Relaxed structures from a DFT study of O on N's site in BN (F-43m)

They can include metastable forms and reference structures, such as a clean host or a free molecule. Learned potentials proposed many of the starting structures, and made any amorphous part.

The perfect supercell (256 B and 256 N atoms), relaxed in HSE06:
512
Lattice="0 14.4392 0 -14.4392 0 0 0 0 14.4392" pbc="T T T"
B -10.829 0 0
B -7.22 0 0
B -3.61 0 0
B 0 0 0
B -12.634 1.805 0
B -9.025 1.805 0
B -5.415 1.805 0
B -1.805 1.805 0
B -10.829 3.61 0
B -7.22 3.61 0
B -3.61 3.61 0
B 0 3.61 0
B -12.634 5.415 0
B -9.025 5.415 0
B -5.415 5.415 0
B -1.805 5.415 0
B -10.829 7.22 0
B -7.22 7.22 0
B -3.61 7.22 0
B 0 7.22 0
B -12.634 9.025 0
B -9.025 9.025 0
B -5.415 9.025 0
B -1.805 9.025 0
B -10.829 10.829 0
B -7.22 10.829 0
B -3.61 10.829 0
B 0 10.829 0
B -12.634 12.634 0
B -9.025 12.634 0
B -5.415 12.634 0
B -1.805 12.634 0
N -13.537 0.902 0.902
N -9.927 0.902 0.902
N -6.317 0.902 0.902
N -2.707 0.902 0.902
N -11.732 2.707 0.902
N -8.122 2.707 0.902
N -4.512 2.707 0.902
N -0.902 2.707 0.902
N -13.537 4.512 0.902
N -9.927 4.512 0.902
N -6.317 4.512 0.902
N -2.707 4.512 0.902
N -11.732 6.317 0.902
N -8.122 6.317 0.902
N -4.512 6.317 0.902
N -0.902 6.317 0.902
N -13.537 8.122 0.902
N -9.927 8.122 0.902
N -6.317 8.122 0.902
N -2.707 8.122 0.902
N -11.732 9.927 0.902
N -8.122 9.927 0.902
N -4.512 9.927 0.902
N -0.902 9.927 0.902
N -13.537 11.732 0.902
N -9.927 11.732 0.902
N -6.317 11.732 0.902
N -2.707 11.732 0.902
N -11.732 13.537 0.902
N -8.122 13.537 0.902
N -4.512 13.537 0.902
N -0.902 13.537 0.902
B -12.634 0 1.805
B -9.025 0 1.805
B -5.415 0 1.805
B -1.805 0 1.805
B -10.829 1.805 1.805
B -7.22 1.805 1.805
B -3.61 1.805 1.805
B 0 1.805 1.805
B -12.634 3.61 1.805
B -9.025 3.61 1.805
B -5.415 3.61 1.805
B -1.805 3.61 1.805
B -10.829 5.415 1.805
B -7.22 5.415 1.805
B -3.61 5.415 1.805
B 0 5.415 1.805
B -12.634 7.22 1.805
B -9.025 7.22 1.805
B -5.415 7.22 1.805
B -1.805 7.22 1.805
B -10.829 9.025 1.805
B -7.22 9.025 1.805
B -3.61 9.025 1.805
B 0 9.025 1.805
B -12.634 10.829 1.805
B -9.025 10.829 1.805
B -5.415 10.829 1.805
B -1.805 10.829 1.805
B -10.829 12.634 1.805
B -7.22 12.634 1.805
B -3.61 12.634 1.805
B 0 12.634 1.805
N -11.732 0.902 2.707
N -8.122 0.902 2.707
N -4.512 0.902 2.707
N -0.902 0.902 2.707
N -13.537 2.707 2.707
N -9.927 2.707 2.707
N -6.317 2.707 2.707
N -2.707 2.707 2.707
N -11.732 4.512 2.707
N -8.122 4.512 2.707
N -4.512 4.512 2.707
N -0.902 4.512 2.707
N -13.537 6.317 2.707
N -9.927 6.317 2.707
N -6.317 6.317 2.707
N -2.707 6.317 2.707
N -11.732 8.122 2.707
N -8.122 8.122 2.707
N -4.512 8.122 2.707
N -0.902 8.122 2.707
N -13.537 9.927 2.707
N -9.927 9.927 2.707
N -6.317 9.927 2.707
N -2.707 9.927 2.707
N -11.732 11.732 2.707
N -8.122 11.732 2.707
N -4.512 11.732 2.707
N -0.902 11.732 2.707
N -13.537 13.537 2.707
N -9.927 13.537 2.707
N -6.317 13.537 2.707
N -2.707 13.537 2.707
B -10.829 0 3.61
B -7.22 0 3.61
B -3.61 0 3.61
B 0 0 3.61
B -12.634 1.805 3.61
B -9.025 1.805 3.61
B -5.415 1.805 3.61
B -1.805 1.805 3.61
B -10.829 3.61 3.61
B -7.22 3.61 3.61
B -3.61 3.61 3.61
B 0 3.61 3.61
B -12.634 5.415 3.61
B -9.025 5.415 3.61
B -5.415 5.415 3.61
B -1.805 5.415 3.61
B -10.829 7.22 3.61
B -7.22 7.22 3.61
B -3.61 7.22 3.61
B 0 7.22 3.61
B -12.634 9.025 3.61
B -9.025 9.025 3.61
B -5.415 9.025 3.61
B -1.805 9.025 3.61
B -10.829 10.829 3.61
B -7.22 10.829 3.61
B -3.61 10.829 3.61
B 0 10.829 3.61
B -12.634 12.634 3.61
B -9.025 12.634 3.61
B -5.415 12.634 3.61
B -1.805 12.634 3.61
N -13.537 0.902 4.512
N -9.927 0.902 4.512
N -6.317 0.902 4.512
N -2.707 0.902 4.512
N -11.732 2.707 4.512
N -8.122 2.707 4.512
N -4.512 2.707 4.512
N -0.902 2.707 4.512
N -13.537 4.512 4.512
N -9.927 4.512 4.512
N -6.317 4.512 4.512
N -2.707 4.512 4.512
N -11.732 6.317 4.512
N -8.122 6.317 4.512
N -4.512 6.317 4.512
N -0.902 6.317 4.512
N -13.537 8.122 4.512
N -9.927 8.122 4.512
N -6.317 8.122 4.512
N -2.707 8.122 4.512
N -11.732 9.927 4.512
N -8.122 9.927 4.512
N -4.512 9.927 4.512
N -0.902 9.927 4.512
N -13.537 11.732 4.512
N -9.927 11.732 4.512
N -6.317 11.732 4.512
N -2.707 11.732 4.512
N -11.732 13.537 4.512
N -8.122 13.537 4.512
N -4.512 13.537 4.512
N -0.902 13.537 4.512
B -12.634 0 5.415
B -9.025 0 5.415
B -5.415 0 5.415
B -1.805 0 5.415
B -10.829 1.805 5.415
B -7.22 1.805 5.415
B -3.61 1.805 5.415
B 0 1.805 5.415
B -12.634 3.61 5.415
B -9.025 3.61 5.415
B -5.415 3.61 5.415
B -1.805 3.61 5.415
B -10.829 5.415 5.415
B -7.22 5.415 5.415
B -3.61 5.415 5.415
B 0 5.415 5.415
B -12.634 7.22 5.415
B -9.025 7.22 5.415
B -5.415 7.22 5.415
B -1.805 7.22 5.415
B -10.829 9.025 5.415
B -7.22 9.025 5.415
B -3.61 9.025 5.415
B 0 9.025 5.415
B -12.634 10.829 5.415
B -9.025 10.829 5.415
B -5.415 10.829 5.415
B -1.805 10.829 5.415
B -10.829 12.634 5.415
B -7.22 12.634 5.415
B -3.61 12.634 5.415
B 0 12.634 5.415
N -11.732 0.902 6.317
N -8.122 0.902 6.317
N -4.512 0.902 6.317
N -0.902 0.902 6.317
N -13.537 2.707 6.317
N -9.927 2.707 6.317
N -6.317 2.707 6.317
N -2.707 2.707 6.317
N -11.732 4.512 6.317
N -8.122 4.512 6.317
N -4.512 4.512 6.317
N -0.902 4.512 6.317
N -13.537 6.317 6.317
N -9.927 6.317 6.317
N -6.317 6.317 6.317
N -2.707 6.317 6.317
N -11.732 8.122 6.317
N -8.122 8.122 6.317
N -4.512 8.122 6.317
N -0.902 8.122 6.317
N -13.537 9.927 6.317
N -9.927 9.927 6.317
N -6.317 9.927 6.317
N -2.707 9.927 6.317
N -11.732 11.732 6.317
N -8.122 11.732 6.317
N -4.512 11.732 6.317
N -0.902 11.732 6.317
N -13.537 13.537 6.317
N -9.927 13.537 6.317
N -6.317 13.537 6.317
N -2.707 13.537 6.317
B -10.829 0 7.22
B -7.22 0 7.22
B -3.61 0 7.22
B 0 0 7.22
B -12.634 1.805 7.22
B -9.025 1.805 7.22
B -5.415 1.805 7.22
B -1.805 1.805 7.22
B -10.829 3.61 7.22
B -7.22 3.61 7.22
B -3.61 3.61 7.22
B 0 3.61 7.22
B -12.634 5.415 7.22
B -9.025 5.415 7.22
B -5.415 5.415 7.22
B -1.805 5.415 7.22
B -10.829 7.22 7.22
B -7.22 7.22 7.22
B -3.61 7.22 7.22
B 0 7.22 7.22
B -12.634 9.025 7.22
B -9.025 9.025 7.22
B -5.415 9.025 7.22
B -1.805 9.025 7.22
B -10.829 10.829 7.22
B -7.22 10.829 7.22
B -3.61 10.829 7.22
B 0 10.829 7.22
B -12.634 12.634 7.22
B -9.025 12.634 7.22
B -5.415 12.634 7.22
B -1.805 12.634 7.22
N -13.537 0.902 8.122
N -9.927 0.902 8.122
N -6.317 0.902 8.122
N -2.707 0.902 8.122
N -11.732 2.707 8.122
N -8.122 2.707 8.122
N -4.512 2.707 8.122
N -0.902 2.707 8.122
N -13.537 4.512 8.122
N -9.927 4.512 8.122
N -6.317 4.512 8.122
N -2.707 4.512 8.122
N -11.732 6.317 8.122
N -8.122 6.317 8.122
N -4.512 6.317 8.122
N -0.902 6.317 8.122
N -13.537 8.122 8.122
N -9.927 8.122 8.122
N -6.317 8.122 8.122
N -2.707 8.122 8.122
N -11.732 9.927 8.122
N -8.122 9.927 8.122
N -4.512 9.927 8.122
N -0.902 9.927 8.122
N -13.537 11.732 8.122
N -9.927 11.732 8.122
N -6.317 11.732 8.122
N -2.707 11.732 8.122
N -11.732 13.537 8.122
N -8.122 13.537 8.122
N -4.512 13.537 8.122
N -0.902 13.537 8.122
B -12.634 0 9.025
B -9.025 0 9.025
B -5.415 0 9.025
B -1.805 0 9.025
B -10.829 1.805 9.025
B -7.22 1.805 9.025
B -3.61 1.805 9.025
B 0 1.805 9.025
B -12.634 3.61 9.025
B -9.025 3.61 9.025
B -5.415 3.61 9.025
B -1.805 3.61 9.025
B -10.829 5.415 9.025
B -7.22 5.415 9.025
B -3.61 5.415 9.025
B 0 5.415 9.025
B -12.634 7.22 9.025
B -9.025 7.22 9.025
B -5.415 7.22 9.025
B -1.805 7.22 9.025
B -10.829 9.025 9.025
B -7.22 9.025 9.025
B -3.61 9.025 9.025
B 0 9.025 9.025
B -12.634 10.829 9.025
B -9.025 10.829 9.025
B -5.415 10.829 9.025
B -1.805 10.829 9.025
B -10.829 12.634 9.025
B -7.22 12.634 9.025
B -3.61 12.634 9.025
B 0 12.634 9.025
N -11.732 0.902 9.927
N -8.122 0.902 9.927
N -4.512 0.902 9.927
N -0.902 0.902 9.927
N -13.537 2.707 9.927
N -9.927 2.707 9.927
N -6.317 2.707 9.927
N -2.707 2.707 9.927
N -11.732 4.512 9.927
N -8.122 4.512 9.927
N -4.512 4.512 9.927
N -0.902 4.512 9.927
N -13.537 6.317 9.927
N -9.927 6.317 9.927
N -6.317 6.317 9.927
N -2.707 6.317 9.927
N -11.732 8.122 9.927
N -8.122 8.122 9.927
N -4.512 8.122 9.927
N -0.902 8.122 9.927
N -13.537 9.927 9.927
N -9.927 9.927 9.927
N -6.317 9.927 9.927
N -2.707 9.927 9.927
N -11.732 11.732 9.927
N -8.122 11.732 9.927
N -4.512 11.732 9.927
N -0.902 11.732 9.927
N -13.537 13.537 9.927
N -9.927 13.537 9.927
N -6.317 13.537 9.927
N -2.707 13.537 9.927
B -10.829 0 10.829
B -7.22 0 10.829
B -3.61 0 10.829
B 0 0 10.829
B -12.634 1.805 10.829
B -9.025 1.805 10.829
B -5.415 1.805 10.829
B -1.805 1.805 10.829
B -10.829 3.61 10.829
B -7.22 3.61 10.829
B -3.61 3.61 10.829
B 0 3.61 10.829
B -12.634 5.415 10.829
B -9.025 5.415 10.829
B -5.415 5.415 10.829
B -1.805 5.415 10.829
B -10.829 7.22 10.829
B -7.22 7.22 10.829
B -3.61 7.22 10.829
B 0 7.22 10.829
B -12.634 9.025 10.829
B -9.025 9.025 10.829
B -5.415 9.025 10.829
B -1.805 9.025 10.829
B -10.829 10.829 10.829
B -7.22 10.829 10.829
B -3.61 10.829 10.829
B 0 10.829 10.829
B -12.634 12.634 10.829
B -9.025 12.634 10.829
B -5.415 12.634 10.829
B -1.805 12.634 10.829
N -13.537 0.902 11.732
N -9.927 0.902 11.732
N -6.317 0.902 11.732
N -2.707 0.902 11.732
N -11.732 2.707 11.732
N -8.122 2.707 11.732
N -4.512 2.707 11.732
N -0.902 2.707 11.732
N -13.537 4.512 11.732
N -9.927 4.512 11.732
N -6.317 4.512 11.732
N -2.707 4.512 11.732
N -11.732 6.317 11.732
N -8.122 6.317 11.732
N -4.512 6.317 11.732
N -0.902 6.317 11.732
N -13.537 8.122 11.732
N -9.927 8.122 11.732
N -6.317 8.122 11.732
N -2.707 8.122 11.732
N -11.732 9.927 11.732
N -8.122 9.927 11.732
N -4.512 9.927 11.732
N -0.902 9.927 11.732
N -13.537 11.732 11.732
N -9.927 11.732 11.732
N -6.317 11.732 11.732
N -2.707 11.732 11.732
N -11.732 13.537 11.732
N -8.122 13.537 11.732
N -4.512 13.537 11.732
N -0.902 13.537 11.732
B -12.634 0 12.634
B -9.025 0 12.634
B -5.415 0 12.634
B -1.805 0 12.634
B -10.829 1.805 12.634
B -7.22 1.805 12.634
B -3.61 1.805 12.634
B 0 1.805 12.634
B -12.634 3.61 12.634
B -9.025 3.61 12.634
B -5.415 3.61 12.634
B -1.805 3.61 12.634
B -10.829 5.415 12.634
B -7.22 5.415 12.634
B -3.61 5.415 12.634
B 0 5.415 12.634
B -12.634 7.22 12.634
B -9.025 7.22 12.634
B -5.415 7.22 12.634
B -1.805 7.22 12.634
B -10.829 9.025 12.634
B -7.22 9.025 12.634
B -3.61 9.025 12.634
B 0 9.025 12.634
B -12.634 10.829 12.634
B -9.025 10.829 12.634
B -5.415 10.829 12.634
B -1.805 10.829 12.634
B -10.829 12.634 12.634
B -7.22 12.634 12.634
B -3.61 12.634 12.634
B 0 12.634 12.634
N -11.732 0.902 13.537
N -8.122 0.902 13.537
N -4.512 0.902 13.537
N -0.902 0.902 13.537
N -13.537 2.707 13.537
N -9.927 2.707 13.537
N -6.317 2.707 13.537
N -2.707 2.707 13.537
N -11.732 4.512 13.537
N -8.122 4.512 13.537
N -4.512 4.512 13.537
N -0.902 4.512 13.537
N -13.537 6.317 13.537
N -9.927 6.317 13.537
N -6.317 6.317 13.537
N -2.707 6.317 13.537
N -11.732 8.122 13.537
N -8.122 8.122 13.537
N -4.512 8.122 13.537
N -0.902 8.122 13.537
N -13.537 9.927 13.537
N -9.927 9.927 13.537
N -6.317 9.927 13.537
N -2.707 9.927 13.537
N -11.732 11.732 13.537
N -8.122 11.732 13.537
N -4.512 11.732 13.537
N -0.902 11.732 13.537
N -13.537 13.537 13.537
N -9.927 13.537 13.537
N -6.317 13.537 13.537
N -2.707 13.537 13.537

A periodic cell (108 B, 107 N and 1 O atoms, net moment 1 μB), relaxed in HSE06:
216
Lattice="0 10.8294 0 -10.8294 0 0 0 0 10.8294" pbc="T T T"
B -5.413 1.803 -0.001
B -9.017 5.41 0.002
B -1.799 5.417 -0.001
B -10.82 7.225 0.002
B -7.204 7.208 0.009
B -5.406 9.021 0.003
B -7.221 10.823 0.003
B -8.786 8.79 0.233
N -9.928 0.891 0.882
N -6.315 0.9 0.9
N -2.705 0.905 0.899
N -8.122 2.703 0.898
N -4.509 2.706 0.9
N -0.901 2.709 0.899
N -9.924 4.51 0.901
N -6.311 4.506 0.902
N -2.703 4.513 0.9
N -8.113 6.299 0.906
N -4.503 6.314 0.902
N -0.897 6.319 0.9
N -9.926 8.096 0.927
N -6.295 8.117 0.907
N -2.7 8.125 0.898
N -8.092 9.93 0.928
N -4.507 9.928 0.901
N -0.888 9.931 0.883
B -1.8 0.004 1.799
B -7.217 1.801 1.802
B -3.608 1.806 1.803
B 0 1.803 1.799
B -9.021 3.608 1.803
B -5.411 3.608 1.803
B -1.802 3.612 1.803
B -10.823 5.414 1.806
B -7.214 5.406 1.806
B -3.604 5.414 1.803
B -9.01 7.208 1.815
B -5.402 7.217 1.806
B -1.798 7.221 1.802
B -10.82 9.021 1.798
B -7.204 9.014 1.815
B -3.604 9.025 1.803
B -9.017 10.823 1.799
B -5.41 10.827 1.806
N -8.12 0.901 2.704
N -4.508 0.903 2.705
N -0.898 0.902 2.702
N -9.924 2.703 2.702
N -6.314 2.705 2.706
N -2.704 2.708 2.704
N -8.118 4.506 2.709
N -4.508 4.511 2.706
N -0.899 4.511 2.705
N -9.921 6.304 2.719
N -6.311 6.314 2.709
N -2.701 6.317 2.706
N -8.113 8.117 2.724
N -4.503 8.121 2.709
N -0.897 8.123 2.704
N -9.921 9.925 2.703
N -6.3 9.925 2.72
N -2.7 9.928 2.702
B -3.606 0.001 3.607
B -9.02 1.803 3.606
B -5.412 1.804 3.608
B -1.802 1.806 3.605
B -10.827 3.61 3.606
B -7.216 3.608 3.609
B -3.607 3.611 3.607
B -9.021 5.409 3.614
B -5.41 5.414 3.609
B -1.801 5.415 3.608
B -10.823 7.217 3.609
B -7.214 7.218 3.617
B -3.604 7.22 3.609
B -9.017 9.021 3.613
B -5.405 9.024 3.615
B -1.799 9.024 3.606
B -10.824 10.828 3.605
B -7.213 10.827 3.609
N -9.925 0.903 4.508
N -6.314 0.903 4.512
N -2.705 0.904 4.508
N -8.119 2.706 4.51
N -4.51 2.708 4.51
N -0.9 2.708 4.508
N -9.924 4.51 4.513
N -6.314 4.511 4.512
N -2.704 4.513 4.51
N -8.118 6.314 4.517
N -4.508 6.317 4.512
N -0.899 6.318 4.512
N -9.924 8.122 4.513
N -6.311 8.121 4.517
N -2.703 8.123 4.51
N -8.118 9.928 4.513
N -4.506 9.927 4.514
N -0.899 9.928 4.508
B -9.021 0.002 5.41
B -5.413 0.001 5.414
B -1.805 0.002 5.407
B -10.828 1.808 5.407
B -7.216 1.806 5.411
B -3.609 1.806 5.411
B -9.022 3.612 5.412
B -5.412 3.611 5.413
B -1.803 3.612 5.411
B -10.827 5.417 5.414
B -7.216 5.414 5.415
B -3.607 5.416 5.412
B -9.021 7.221 5.415
B -5.411 7.22 5.415
B -1.802 7.22 5.411
B -10.828 9.025 5.41
B -7.217 9.025 5.415
B -3.608 9.025 5.411
N -8.121 0.905 6.314
N -4.512 0.904 6.315
N -0.904 0.907 6.309
N -9.926 2.713 6.31
N -6.315 2.708 6.315
N -2.706 2.71 6.313
N -8.119 4.513 6.317
N -4.51 4.513 6.315
N -0.9 4.515 6.315
N -9.924 6.321 6.32
N -6.314 6.317 6.318
N -2.704 6.319 6.315
N -8.122 8.125 6.32
N -4.509 8.123 6.317
N -0.901 8.124 6.314
N -9.927 9.93 6.313
N -6.318 9.928 6.32
N -2.709 9.929 6.31
B -7.221 0.004 7.22
B -3.612 0.002 7.215
B -0.005 0.008 7.203
B -9.023 1.817 7.207
B -5.414 1.806 7.217
B -1.806 1.81 7.213
B -10.828 3.616 7.215
B -7.216 3.612 7.218
B -3.609 3.612 7.217
B -9.02 5.417 7.22
B -5.412 5.415 7.219
B -1.802 5.418 7.217
B -7.217 7.221 7.222
B -3.608 7.22 7.218
B 0 7.224 7.22
B -9.025 9.029 7.219
B -5.413 9.024 7.22
B -1.813 9.027 7.207
N -9.93 0.922 8.101
N -6.318 0.902 8.121
N -2.711 0.907 8.116
N -8.121 2.709 8.118
N -4.512 2.708 8.119
N -0.904 2.714 8.116
N -9.925 4.515 8.12
N -6.314 4.511 8.12
N -2.705 4.515 8.119
N -8.12 6.319 8.123
N -4.508 6.318 8.12
N -0.898 6.322 8.121
N -9.928 8.141 8.132
N -6.315 8.123 8.123
N -2.705 8.124 8.118
N -8.137 9.931 8.132
N -4.512 9.928 8.12
N -0.918 9.934 8.101
B -9.031 0.036 8.987
B -1.817 0.008 9.015
B -7.221 1.803 9.019
B -3.612 1.808 9.021
B -0.005 1.82 9.015
B -9.021 3.613 9.021
B -5.413 3.61 9.022
B -1.805 3.616 9.021
B -10.824 5.418 9.024
B -7.213 5.414 9.025
B -3.606 5.417 9.022
B -9.017 7.224 9.029
B -5.41 7.217 9.026
B -1.8 7.224 9.019
B -7.221 9.02 9.029
B -3.61 9.025 9.021
B -0.033 9.035 8.986
B -5.415 10.828 9.025
O -10.041 10.044 9.809
N -8.137 0.891 9.922
N -4.512 0.903 9.924
N -0.918 0.922 9.918
N -9.927 2.71 9.922
N -6.318 2.703 9.925
N -2.709 2.713 9.923
N -8.118 4.51 9.925
N -4.506 4.509 9.925
N -0.899 4.515 9.924
N -9.921 6.32 9.928
N -6.3 6.303 9.928
N -2.7 6.321 9.925
N -8.092 8.095 9.922
N -4.507 8.122 9.925
N -0.888 8.14 9.922
N -6.316 9.924 9.928
N -2.707 9.93 9.922
B -3.61 0.002 10.827
B -0.033 0.037 10.818
B -9.025 1.804 10.824
B -1.813 1.817 10.825
B -10.828 3.613 10.827
B -7.217 3.608 10.828
B -3.608 3.612 10.827
B -5.405 5.408 10.828
B -3.604 7.221 10.828
B -1.801 9.029 10.824
